Relaxed surfaces of CsN16Sc16 (I-42m)

Miller indices refer to the conventional cell with roughly a = 4.5 Å, c = 89.4 Å. A slab's termination, or an adsorbate's site, needn't be the most stable one. Unless it was free, the lattice is the bulk crystal's, which may come from another functional.

A (001) slab (2 Cs, 32 N and 32 Sc atoms), relaxed in r2SCAN:
66
Lattice="4.4861 0 0 0 4.4861 0 0 0 56.7497" pbc="T T F"
Cs 0 0 8.191
N 3.374 1.112 11.473
N 1.112 3.374 11.473
Sc 1.128 1.128 11.578
Sc 3.358 3.358 11.578
N 1.125 1.125 13.709
N 3.362 3.362 13.709
Sc 3.366 1.12 13.765
Sc 1.12 3.366 13.765
Sc 1.122 1.122 16.017
N 3.365 1.121 15.969
N 1.121 3.365 15.969
Sc 3.364 3.364 16.017
N 1.122 1.122 18.226
N 3.364 3.364 18.226
Sc 3.365 1.122 18.262
Sc 1.122 3.365 18.262
Sc 1.122 1.122 20.508
N 3.365 1.121 20.482
N 1.121 3.365 20.482
Sc 3.365 3.365 20.508
N 1.122 1.122 22.738
N 3.365 3.365 22.738
Sc 3.365 1.122 22.754
Sc 1.122 3.365 22.754
Sc 1.122 1.122 25.002
N 3.365 1.122 24.993
N 1.122 3.365 24.993
Sc 3.365 3.365 25.002
N 1.122 1.122 27.248
N 3.365 3.365 27.248
Sc 3.365 1.122 27.251
Sc 1.122 3.365 27.251
Sc 1.122 1.122 29.499
N 3.365 1.122 29.502
N 1.122 3.365 29.502
Sc 3.365 3.365 29.499
Sc 3.365 1.122 31.748
Sc 1.122 3.365 31.748
N 1.122 1.122 31.757
N 3.365 3.365 31.757
Sc 1.122 1.122 33.995
N 3.365 1.122 34.012
N 1.122 3.365 34.012
Sc 3.365 3.365 33.995
Sc 3.365 1.122 36.242
Sc 1.122 3.365 36.242
N 1.121 1.121 36.267
N 3.365 3.365 36.267
Sc 1.122 1.122 38.488
N 3.364 1.122 38.524
N 1.122 3.364 38.524
Sc 3.365 3.365 38.488
Sc 3.364 1.122 40.733
Sc 1.122 3.364 40.733
N 1.121 1.121 40.781
N 3.365 3.365 40.781
Sc 1.12 1.12 42.984
N 3.362 1.125 43.041
N 1.125 3.362 43.041
Sc 3.366 3.366 42.984
Sc 3.358 1.128 45.172
Sc 1.128 3.358 45.172
N 1.112 1.112 45.277
N 3.374 3.374 45.277
Cs 0 0 48.559

A (101) slab (6 Cs, 96 N and 96 Sc atoms), relaxed in r2SCAN with the first 70 atoms held:
198
Lattice="4.4861 0 0 -2.2431 45.1238 0 0 0 29.2755" pbc="T T F"
Sc 1.126 16.605 12.107
N 3.371 16.713 12.124
N 1.128 27.965 12.671
Sc -1.117 28.073 12.688
N -1.119 30.199 12.791
Sc 1.122 30.258 12.791
Sc -1.122 32.506 12.903
N 1.122 32.456 12.9
N -1.121 34.711 13.014
Sc 1.121 34.747 13.015
Sc -1.122 36.99 13.127
N 1.122 36.964 13.125
N -1.121 39.217 13.238
Sc 1.122 39.233 13.238
N 1.122 41.468 13.349
Cs 0 19.937 13.401
Sc -1.122 41.478 13.35
N -1.122 43.72 13.462
Sc 1.122 43.723 13.462
Sc 1.122 0.844 13.573
N 3.365 0.847 13.574
N 1.121 3.098 13.686
Sc 3.365 3.088 13.685
Sc 1.122 5.333 13.797
N 3.364 5.349 13.798
N 1.121 7.602 13.91
Sc 3.365 7.577 13.909
Sc 1.122 9.82 14.02
N 3.364 9.855 14.022
N 1.121 12.11 14.133
Sc 3.365 12.061 14.132
Sc 1.121 14.309 14.243
N 3.362 14.367 14.249
Sc 3.36 16.493 14.357
N 1.115 16.602 14.351
N -1.128 27.852 14.925
Sc 1.117 27.962 14.918
Sc -1.122 30.146 15.032
N 1.119 30.088 15.026
N -1.122 32.345 15.142
Sc 1.122 32.394 15.144
Sc -1.121 34.635 15.255
N 1.121 34.6 15.253
N -1.122 36.853 15.366
Sc 1.122 36.878 15.367
Sc -1.122 39.122 15.479
N 1.121 39.105 15.478
N -1.122 41.357 15.59
Sc 1.122 41.366 15.59
Sc -1.122 43.611 15.702
N 1.122 43.608 15.702
N 1.122 0.735 15.814
Sc 3.365 0.732 15.814
Sc 1.122 2.977 15.925
N 3.365 2.986 15.926
Cs 2.243 24.518 15.875
N 1.122 5.238 16.038
Sc 3.365 5.221 16.037
Sc 1.121 7.465 16.149
N 3.365 7.49 16.15
N 1.122 9.744 16.262
Sc 3.364 9.708 16.26
Sc 1.121 11.949 16.372
N 3.366 11.999 16.375
Sc 3.365 14.197 16.484
N 1.124 14.256 16.484
Sc 1.126 16.382 16.588
N 3.371 16.49 16.605
N 1.128 27.742 17.151
Sc -1.117 27.85 17.168
Cs 1.138 19.345 8.283
Sc -1.119 28.409 8.335
N 1.125 28.356 8.321
N -1.119 30.485 8.374
Sc 1.124 30.522 8.369
N 1.123 32.728 8.463
Sc -1.12 32.764 8.479
N -1.121 34.956 8.573
Sc 1.122 34.988 8.586
Sc -1.121 37.225 8.695
N 1.122 37.201 8.682
N -1.121 39.446 8.793
Sc 1.122 39.463 8.806
Sc -1.121 41.704 8.918
N 1.122 41.695 8.905
N -1.121 43.944 9.016
Sc 1.122 43.945 9.029
Sc 1.122 1.063 9.141
N 3.365 1.071 9.128
N 1.122 3.321 9.24
Sc 3.365 3.304 9.252
Sc 1.122 5.545 9.364
N 3.365 5.571 9.352
N 1.122 7.821 9.464
Sc 3.365 7.783 9.476
Sc 1.122 10.021 9.589
N 3.365 10.069 9.578
Sc 3.366 12.249 9.705
N 1.122 12.309 9.689
Sc 1.124 14.492 9.817
N 3.366 14.548 9.83
N 1.121 16.727 9.94
Sc 3.37 16.611 10.024
N -1.118 28.118 10.434
Sc 1.125 28.214 10.448
Cs -1.133 24.703 10.452
Sc -1.12 30.417 10.578
N 1.124 30.367 10.562
N -1.12 32.606 10.652
Sc 1.123 32.637 10.663
Sc -1.121 34.874 10.774
N 1.122 34.851 10.762
N -1.121 37.095 10.87
Sc 1.122 37.11 10.882
N 1.122 39.341 10.98
Sc -1.121 39.35 10.992
N -1.121 41.588 11.091
Sc 1.122 41.592 11.103
Sc -1.121 43.835 11.214
N 1.122 43.835 11.203
N 1.122 0.959 11.314
Sc 3.365 0.955 11.326
Sc 1.122 3.199 11.438
N 3.365 3.206 11.426
N 1.122 5.454 11.538
Sc 3.365 5.441 11.551
Sc 1.122 7.682 11.664
N 3.365 7.702 11.65
N 1.122 9.949 11.764
Sc 3.365 9.918 11.779
Sc 1.122 12.156 11.892
N 3.366 12.196 11.88
N 1.125 14.449 12.002
Sc 3.366 14.376 12.029
Sc 1.123 30.079 17.246
N -1.118 30.006 17.273
Sc -1.121 32.298 17.383
N 1.123 32.258 17.396
N -1.121 34.506 17.511
Sc 1.122 34.537 17.497
Sc -1.121 36.773 17.612
N 1.122 36.753 17.625
N -1.121 39.001 17.738
Sc 1.122 39.014 17.725
N 1.122 41.249 17.849
Sc -1.121 41.256 17.837
Sc 1.122 43.499 17.949
N -1.121 43.496 17.961
Sc 1.122 0.619 18.061
N 3.365 0.62 18.073
N 1.122 2.867 18.184
Sc 3.365 2.863 18.172
Sc 1.122 5.105 18.283
N 3.365 5.114 18.295
Sc 3.365 7.345 18.394
N 1.122 7.36 18.406
Sc 1.122 9.58 18.501
N 3.365 9.604 18.514
N 1.123 11.849 18.623
Sc 3.366 11.818 18.612
Sc 1.124 14.038 18.698
N 3.367 14.088 18.714
Sc 3.368 16.241 18.827
N 1.125 16.337 18.841
Cs 1.11 19.752 18.823
N -1.122 27.728 19.336
Sc 1.127 27.844 19.252
N 1.123 29.907 19.445
Sc -1.119 29.963 19.458
N -1.121 32.146 19.586
Sc 1.123 32.206 19.57
Sc -1.121 34.434 19.686
N 1.122 34.386 19.698
N -1.121 36.634 19.812
Sc 1.122 36.671 19.8
Sc -1.121 38.91 19.911
N 1.122 38.883 19.924
N -1.121 41.134 20.035
Sc 1.122 41.151 20.023
Sc -1.121 43.392 20.135
N 1.122 43.384 20.147
Sc 3.365 0.51 20.247
N 1.122 0.511 20.259
Sc 1.122 2.751 20.358
N 3.365 2.76 20.371
N 1.122 5.009 20.482
Sc 3.365 4.992 20.469
Sc 1.122 7.229 20.58
N 3.365 7.254 20.594
N 1.122 9.499 20.702
Sc 3.365 9.467 20.69
Sc 1.123 11.69 20.797
N 3.366 11.727 20.813
Sc 3.367 13.933 20.906
N 1.124 13.97 20.901
Sc 1.124 16.045 20.94
N 3.368 16.099 20.954
Cs -1.105 25.11 20.992

A (103) slab (6 Cs, 96 N and 96 Sc atoms), relaxed in r2SCAN with the first 120 atoms held:
198
Lattice="4.4861 0 0 -2.2431 45.5676 0 0 0 32.4506" pbc="T T F"
Sc -1.122 40.08 12.4
N 1.122 40.071 12.398
Sc 1.121 10.397 12.504
N 3.366 10.446 12.512
N -1.128 26.366 12.627
Sc 1.117 26.475 12.631
N -1.122 42.3 12.731
Sc 1.122 42.303 12.732
Sc 3.365 12.623 12.837
N 1.124 12.682 12.842
N 1.119 28.58 12.948
Sc -1.122 28.638 12.96
Sc -1.122 44.526 13.064
N 1.122 44.529 13.064
Sc 1.126 14.788 13.154
N 3.371 14.894 13.182
Cs 2.243 22.954 13.245
N -1.122 30.815 13.285
Sc 1.122 30.864 13.292
N 1.121 1.191 13.397
Sc 3.365 1.181 13.395
N 1.121 33.048 13.617
Sc -1.121 33.083 13.623
Sc 1.122 3.404 13.727
N 3.364 3.42 13.73
N -1.122 35.279 13.951
Sc 1.122 35.304 13.955
Sc 3.365 5.626 14.059
N 1.121 5.651 14.063
Sc -1.122 37.526 14.286
N 1.121 37.51 14.284
Sc 1.122 7.847 14.391
N 3.364 7.882 14.396
N -1.122 39.74 14.617
Sc 1.122 39.749 14.618
N 1.121 10.115 14.728
Sc 3.365 10.066 14.722
Cs 0 17.976 14.769
N 1.128 26.037 14.832
Sc -1.117 26.143 14.859
N 1.122 41.969 14.95
Sc -1.122 41.972 14.95
Sc 1.121 12.292 15.054
N 3.362 12.35 15.066
N -1.119 28.248 15.172
Sc 1.122 28.307 15.177
N -1.122 44.198 15.282
Sc 1.122 44.195 15.282
Sc 3.36 14.455 15.382
N 1.115 14.564 15.387
Sc -1.122 30.533 15.51
N 1.122 30.484 15.502
Sc 1.122 0.85 15.614
N 3.365 0.859 15.615
N -1.121 32.717 15.837
Sc 1.121 32.752 15.842
N 1.122 3.089 15.948
Sc 3.365 3.073 15.946
N 1.122 34.948 16.169
Sc -1.122 34.973 16.173
Sc 1.121 5.295 16.278
N 3.365 5.319 16.281
N -1.121 37.179 16.502
Sc 1.122 37.195 16.505
Sc 3.364 7.516 16.609
N 1.122 7.551 16.614
Sc -1.122 39.418 16.837
N 1.122 39.408 16.835
Sc 1.121 9.735 16.941
N 3.366 9.784 16.949
N -1.128 25.703 17.064
Sc 1.117 25.813 17.068
N -1.122 41.638 17.168
Sc 1.122 41.641 17.169
N 1.124 12.019 17.279
Sc 3.365 11.961 17.273
N 1.119 27.918 17.385
Sc -1.122 27.976 17.397
Sc -1.122 43.864 17.5
N 1.122 43.867 17.501
Sc 1.126 14.125 17.591
N 3.371 14.231 17.619
Cs 2.243 22.292 17.681
N -1.122 30.153 17.722
Sc 1.122 30.202 17.729
N 1.121 0.528 17.834
Sc 3.365 0.519 17.832
Sc -1.121 32.421 18.06
N 1.121 32.386 18.054
Sc 1.122 2.741 18.164
N 3.364 2.758 18.167
N -1.122 34.617 18.388
Sc 1.122 34.642 18.392
N 1.121 4.988 18.499
Sc 3.365 4.963 18.496
N 1.121 36.847 18.721
Sc -1.122 36.864 18.723
Sc 1.122 7.184 18.828
N 3.364 7.22 18.833
N -1.122 39.077 19.054
Sc 1.122 39.086 19.055
Sc 3.365 9.404 19.159
N 1.121 9.453 19.165
Cs 0 17.314 19.206
N 1.128 25.374 19.269
Sc -1.117 25.48 19.296
Sc -1.122 41.309 19.387
N 1.122 41.306 19.387
Sc 1.121 11.63 19.491
N 3.362 11.687 19.503
N -1.119 27.586 19.609
Sc 1.122 27.644 19.614
N -1.122 43.535 19.719
Sc 1.122 43.532 19.719
Sc 3.36 13.792 19.819
N 1.115 13.902 19.824
N 1.122 29.822 19.939
Sc -1.122 29.87 19.947
Sc 1.122 0.188 20.051
N 3.365 0.197 20.052
Cs -1.118 24.356 6.953
N -1.123 27.117 8.296
Sc 1.12 27.245 8.371
Sc -1.122 29.342 8.59
N 1.121 29.3 8.576
N -1.122 31.509 8.893
Sc 1.121 31.558 8.916
N 1.121 33.727 9.219
Sc -1.122 33.762 9.24
N -1.122 35.951 9.551
Sc 1.121 35.976 9.569
Sc -1.122 38.191 9.902
N 1.121 38.178 9.885
N -1.122 40.405 10.223
Sc 1.122 40.406 10.239
Sc -1.124 26.809 10.437
N 1.12 26.802 10.418
Sc -1.122 42.626 10.572
N 1.122 42.631 10.559
N -1.122 28.962 10.746
Sc 1.12 29.012 10.778
Sc 1.122 44.848 10.904
N -1.121 44.86 10.891
Sc -1.122 31.214 11.078
N 1.121 31.192 11.061
Sc 1.121 1.502 11.236
N 3.365 1.523 11.224
N -1.122 33.409 11.389
Sc 1.121 33.43 11.407
Sc 3.365 3.724 11.568
N 1.122 3.754 11.556
Sc -1.122 35.644 11.734
N 1.121 35.631 11.718
Sc 1.121 5.946 11.898
N 3.365 5.985 11.889
N -1.122 37.854 12.05
Sc 1.121 37.861 12.067
N 1.122 8.22 12.211
Sc 3.364 8.168 12.226
N -1.121 32.047 20.239
Sc 1.121 32.1 20.225
N 1.121 2.414 20.401
Sc 3.365 2.407 20.383
Sc -1.122 34.322 20.552
N 1.122 34.283 20.562
Sc 1.121 4.624 20.716
N 3.364 4.637 20.733
N -1.121 36.514 20.894
Sc 1.121 36.544 20.883
Sc 3.364 6.838 21.044
N 1.121 6.859 21.062
N 1.122 38.745 21.226
Sc -1.122 38.766 21.215
Sc 1.121 9.054 21.372
N 3.364 9.076 21.39
Sc 1.122 40.988 21.547
N -1.121 40.975 21.559
N 1.121 11.305 21.705
Sc 3.363 11.256 21.673
Sc -1.122 43.21 21.879
N 1.122 43.205 21.892
Sc 1.119 13.459 22.014
N 3.364 13.466 22.033
N -1.122 45.431 22.227
Sc 1.122 45.429 22.212
Sc 1.121 2.077 22.549
N 3.364 2.09 22.565
N 1.121 4.317 22.899
Sc 3.364 4.292 22.881
Sc 1.121 6.506 23.21
N 3.364 6.54 23.232
Sc 3.364 8.709 23.534
N 1.121 8.759 23.557
Sc 1.121 10.926 23.86
N 3.364 10.968 23.874
Sc 3.363 13.023 24.08
N 1.12 13.151 24.155
Cs 1.125 15.912 25.498

A (102) slab (10 Cs, 160 N and 160 Sc atoms), relaxed in r2SCAN with the first 190 atoms held:
330
Lattice="4.4861 0 0 0 90.5815 0 0 0 30.8763" pbc="T T F"
N 1.121 2.364 12.425
Sc 3.365 2.355 12.424
Sc 3.365 47.646 12.424
N 1.122 47.655 12.425
Sc 1.122 4.591 12.647
N 3.364 4.608 12.648
N 1.128 27.251 12.641
Sc 1.122 49.882 12.647
N 3.365 49.898 12.648
Sc 3.369 27.358 12.664
N 1.115 72.54 12.655
Sc 3.36 72.65 12.654
Sc 3.365 6.827 12.869
N 1.121 6.852 12.871
Sc 1.122 29.535 12.875
N 3.367 29.477 12.872
N 1.122 52.142 12.872
Sc 3.365 52.117 12.869
Sc 1.121 74.826 12.876
N 3.362 74.768 12.867
Cs 0 19.197 12.973
Sc 1.122 9.061 13.092
N 3.364 9.097 13.096
N 1.122 31.726 13.093
Sc 3.364 31.775 13.098
Sc 1.121 54.352 13.092
N 3.365 54.388 13.095
N 1.121 77.016 13.094
Sc 3.365 77.066 13.098
N 1.121 11.343 13.318
Sc 3.365 11.294 13.314
Sc 1.121 34.008 13.321
N 3.365 33.972 13.318
N 1.122 56.634 13.32
Sc 3.364 56.585 13.314
Sc 1.122 79.298 13.321
N 3.364 79.263 13.317
Cs 0 69.163 13.439
Sc 1.121 13.534 13.536
N 3.362 13.592 13.545
N 1.122 36.217 13.54
Sc 3.365 36.242 13.543
Sc 1.122 58.824 13.537
N 3.367 58.883 13.54
N 1.121 81.508 13.541
Sc 3.365 81.533 13.543
Sc 3.369 61.002 13.749
Sc 3.36 15.71 13.758
N 1.115 15.82 13.757
Sc 1.122 38.478 13.766
N 3.365 38.461 13.764
N 1.128 61.109 13.771
Sc 1.122 83.769 13.766
N 3.364 83.752 13.764
N 1.122 40.705 13.987
Sc 3.365 40.714 13.988
N 1.121 85.995 13.987
Sc 3.365 86.005 13.988
N 3.365 42.947 14.211
Sc 1.122 42.95 14.211
Sc 1.122 88.241 14.211
N 3.365 88.238 14.211
N 1.122 45.19 14.434
Sc 3.365 45.187 14.433
N 1.122 90.481 14.434
Sc 3.365 90.478 14.433
Sc 1.122 2.133 14.656
N 3.365 2.142 14.657
Sc 1.122 47.424 14.656
N 3.365 47.433 14.657
N 1.122 4.386 14.88
Sc 3.365 4.369 14.879
N 3.358 27.027 14.887
Sc 1.117 27.137 14.886
N 1.121 49.676 14.88
Sc 3.365 49.66 14.879
N 3.371 72.319 14.873
Sc 1.126 72.427 14.896
Sc 1.121 6.604 15.101
N 3.365 6.63 15.104
N 1.119 29.255 15.099
Sc 3.364 29.313 15.108
Sc 1.122 51.895 15.101
N 3.364 51.92 15.103
N 1.124 74.545 15.104
Sc 3.365 74.604 15.107
Cs 2.243 64.265 15.205
Sc 3.364 8.839 15.324
N 1.122 8.875 15.327
N 3.364 31.503 15.326
Sc 1.122 31.553 15.331
Sc 3.365 54.13 15.324
N 1.121 54.165 15.328
Sc 1.121 76.843 15.33
N 3.366 76.794 15.325
Sc 1.121 11.072 15.546
N 1.121 33.75 15.549
Sc 1.122 56.363 15.546
N 3.364 56.412 15.55
N 1.122 79.041 15.55
N 3.366 11.121 15.552
Sc 3.365 33.786 15.553
Sc 3.364 79.076 15.553
Cs 2.243 23.65 15.671
Sc 3.365 13.311 15.769
N 1.124 13.37 15.772
Sc 1.122 36.02 15.775
N 3.364 35.995 15.773
Sc 3.364 58.602 15.768
N 1.119 58.661 15.777
Sc 1.121 81.311 15.775
N 3.365 81.286 15.772
Sc 1.126 15.489 15.981
N 3.371 15.596 16.003
N 1.121 38.239 15.996
Sc 3.365 38.256 15.998
Sc 1.117 60.778 15.99
N 3.358 60.888 15.989
N 1.122 83.53 15.996
Sc 3.365 83.546 15.998
Sc 1.122 40.492 16.22
N 3.365 40.482 16.219
Sc 1.122 85.783 16.22
N 3.365 85.773 16.219
N 1.122 42.725 16.443
Sc 3.365 42.728 16.443
N 1.122 88.016 16.443
Sc 3.365 88.019 16.443
Sc 1.122 44.965 16.666
N 3.365 44.968 16.666
Sc 1.122 90.256 16.665
N 3.365 90.259 16.666
N 1.121 1.92 16.889
Sc 3.365 1.911 16.888
N 1.122 47.211 16.889
Sc 3.365 47.201 16.888
Sc 1.122 4.147 17.111
N 3.364 4.163 17.112
N 1.128 26.806 17.105
Sc 3.369 26.914 17.128
Sc 1.122 49.437 17.111
N 3.365 49.454 17.112
N 1.115 72.096 17.119
Sc 3.36 72.205 17.118
N 1.121 6.407 17.335
Sc 3.365 6.382 17.333
N 3.367 29.032 17.336
Sc 1.122 29.091 17.339
N 1.122 51.698 17.336
Sc 3.365 51.673 17.333
N 3.362 74.323 17.331
Sc 1.121 74.382 17.34
Cs 0 18.753 17.438
Sc 1.122 8.617 17.556
N 3.364 8.652 17.56
N 1.122 31.281 17.557
Sc 3.364 31.331 17.562
Sc 1.121 53.908 17.556
N 3.365 53.943 17.559
N 1.121 76.572 17.558
Sc 3.365 76.621 17.563
Sc 3.365 10.85 17.778
N 1.121 10.899 17.782
N 3.365 33.528 17.782
Sc 1.121 33.563 17.785
Sc 3.364 56.14 17.778
N 1.122 56.19 17.784
N 3.364 78.819 17.781
Sc 1.122 78.854 17.785
Cs 0 68.718 17.903
Sc 1.121 13.089 18
N 3.362 13.148 18.009
N 1.122 35.773 18.004
Sc 3.365 35.798 18.007
Sc 1.122 58.38 18.001
N 3.367 58.439 18.004
N 1.121 81.064 18.005
Sc 3.365 81.089 18.007
Sc 3.36 15.266 18.222
N 1.115 15.375 18.221
Sc 1.122 38.034 18.23
N 3.365 38.017 18.228
Sc 3.369 60.557 18.213
N 1.128 60.665 18.235
Sc 1.122 83.324 18.23
N 3.364 83.308 18.228
N 1.122 40.26 18.451
Sc 3.365 40.27 18.452
N 1.121 85.551 18.451
Sc 3.365 85.56 18.452
Cs 1.125 70.208 7.177
N 1.12 73.075 8.293
Sc 3.363 73.21 8.36
Sc 1.121 75.315 8.477
N 3.364 75.271 8.465
N 1.121 77.493 8.674
Sc 3.364 77.545 8.694
N 3.364 79.725 8.89
Sc 1.121 79.762 8.91
N 1.121 81.962 9.113
Sc 3.364 81.99 9.129
N 3.364 84.202 9.335
Sc 1.121 84.219 9.351
N 1.121 86.444 9.559
Sc 3.364 86.451 9.573
Sc 1.121 88.685 9.796
N 3.365 88.687 9.783
Sc 3.365 0.338 10.021
N 1.122 0.35 10.009
Sc 1.122 2.571 10.249
N 3.365 2.592 10.238
Cs 3.369 24.248 10.187
Sc 1.119 72.876 10.446
N 3.364 72.867 10.426
N 1.122 4.833 10.462
Sc 3.365 4.805 10.473
N 3.369 27.546 10.524
Sc 1.126 27.645 10.57
N 1.121 75.041 10.648
Sc 1.122 7.039 10.696
N 3.365 7.075 10.685
N 1.124 29.72 10.693
Sc 3.367 29.763 10.694
Sc 3.363 75.093 10.678
N 1.123 9.317 10.908
Sc 3.365 9.272 10.918
Sc 1.123 32.005 10.931
N 3.366 31.958 10.909
Sc 1.121 77.307 10.87
N 3.364 77.284 10.854
Sc 1.122 11.492 11.142
N 3.367 11.548 11.128
N 1.122 34.192 11.132
Sc 3.365 34.226 11.15
N 1.121 79.514 11.073
Sc 3.364 79.536 11.09
Sc 1.121 81.765 11.308
N 3.364 81.751 11.292
Sc 3.368 13.736 11.354
N 1.127 13.783 11.357
N 3.365 36.434 11.356
Sc 1.122 36.46 11.373
N 1.121 83.989 11.514
Sc 3.364 83.997 11.529
Sc 1.129 15.829 11.629
N 3.376 15.932 11.627
N 1.122 38.678 11.58
Sc 3.365 38.694 11.595
N 3.365 86.228 11.737
Sc 1.122 40.929 11.817
N 3.365 40.921 11.803
Sc 1.121 86.231 11.75
N 1.122 43.164 12.026
Sc 3.365 43.166 12.038
N 1.122 88.467 11.96
Sc 3.365 88.466 11.973
Sc 1.122 0.119 12.199
N 3.365 0.125 12.184
N 3.365 45.409 12.24
Sc 1.122 45.402 12.256
Sc 1.122 42.514 18.62
N 3.365 42.507 18.636
Sc 1.122 87.796 18.678
N 3.365 87.791 18.692
Sc 3.365 44.75 18.838
N 1.122 44.751 18.85
N 1.122 90.03 18.916
Sc 3.365 90.031 18.904
Sc 1.121 1.685 19.126
N 3.365 1.688 19.14
Sc 1.122 46.986 19.06
N 3.365 46.994 19.074
N 3.376 71.984 19.249
Sc 1.129 72.086 19.247
Sc 3.364 3.919 19.348
N 1.122 49.238 19.297
Sc 3.365 49.222 19.282
N 1.121 3.927 19.362
Sc 1.122 51.456 19.504
N 3.365 51.481 19.52
N 1.127 74.132 19.52
Sc 3.368 74.18 19.522
Sc 1.121 6.151 19.568
N 3.364 6.164 19.584
N 1.122 53.723 19.744
Sc 3.365 53.689 19.726
Sc 1.122 76.423 19.734
N 3.367 76.367 19.749
N 1.121 8.401 19.803
Sc 3.364 8.379 19.787
Sc 1.123 55.911 19.945
Sc 1.121 10.608 20.006
N 3.364 10.631 20.023
N 3.366 55.958 19.967
N 1.123 78.599 19.969
Sc 3.365 78.643 19.958
Sc 3.363 12.823 20.198
N 1.121 12.874 20.228
N 1.124 58.195 20.183
Sc 3.367 58.152 20.182
N 3.365 80.84 20.191
Sc 1.122 80.877 20.18
Sc 1.126 60.27 20.307
Sc 1.119 15.039 20.431
N 3.369 60.37 20.352
N 1.122 83.082 20.414
Sc 3.365 83.11 20.403
N 3.364 15.048 20.45
Sc 1.122 85.344 20.627
N 3.365 85.323 20.639
Cs 3.369 63.667 20.689
N 1.122 87.565 20.867
Sc 3.365 87.578 20.855
Sc 1.121 89.812 21.08
N 3.365 89.81 21.094
N 1.121 1.472 21.318
Sc 3.364 1.464 21.304
Sc 1.121 3.696 21.526
N 3.364 3.714 21.541
Sc 3.364 5.926 21.747
N 1.121 5.954 21.763
Sc 1.121 8.153 21.967
N 3.364 8.191 21.986
N 1.121 10.423 22.203
Sc 3.364 10.37 22.182
Sc 1.121 12.6 22.399
N 3.364 12.644 22.412
Sc 3.363 14.705 22.516
N 1.12 14.84 22.584
Cs 1.125 17.707 23.699
